Relaxed crystal structures

Ta2Nb2C3 (C2/m), relaxed in r2SCAN:
{"group": "C2/m", "cell": {"a": 10.385, "b": 3.136, "c": 5.44, "beta": 100.01}, "sites": [["Ta", "4i", 0.3739, 0, 0.1174], ["Nb", "4i", 0.1302, 0, 0.372], ["C", "2a", 0, 0, 0], ["C", "4i", 0.2522, 0, 0.7545]]}

TaNb4C4 (I4/m), relaxed in r2SCAN:
{"group": "I4/m", "cell": {"a": 6.999, "c": 4.515}, "sites": [["Ta", "2a", 0, 0, 0], ["Nb", "8h", 0.1917, 0.3919, 0], ["C", "8h", 0.097, 0.7013, 0]]}

Hf2NbC3 (P-3m1), relaxed in r2SCAN:
{"group": "P-3m1", "cell": {"a": 3.24, "c": 7.946}, "sites": [["Hf", "2d", "1/3", "2/3", 0.3312], ["Nb", "1a", 0, 0, 0], ["C", "1b", 0, 0, 0.5], ["C", "2d", "1/3", "2/3", 0.8395]]}

TaNb4C4 (Cm), relaxed in r2SCAN:
{"group": "Cm", "cell": {"a": 5.468, "b": 15.747, "c": 5.466, "beta": 109.93}, "sites": [["Ta", "4b", 0.257, 0.0991, 0.743], ["Nb", "4b", 0.7362, 0.0989, 0.262], ["Nb", "4b", 0.2546, 0.2055, 0.2549], ["Nb", "4b", 0.74, 0.2051, 0.75], ["Nb", "2a", 0.2498, 0, 0.2568], ["Nb", "2a", 0.7437, 0, 0.7478], ["C", "4b", -0.0039, 0.3013, 0.0011], ["C", "4b", -0.0015, 0.1996, 0.5032], ["C", "4b", -0.0048, 0.404, 0.5036], ["C", "2a", 0.4946, 0, 0.0001], ["C", "2a", -0.0008, 0, 0.5047]]}
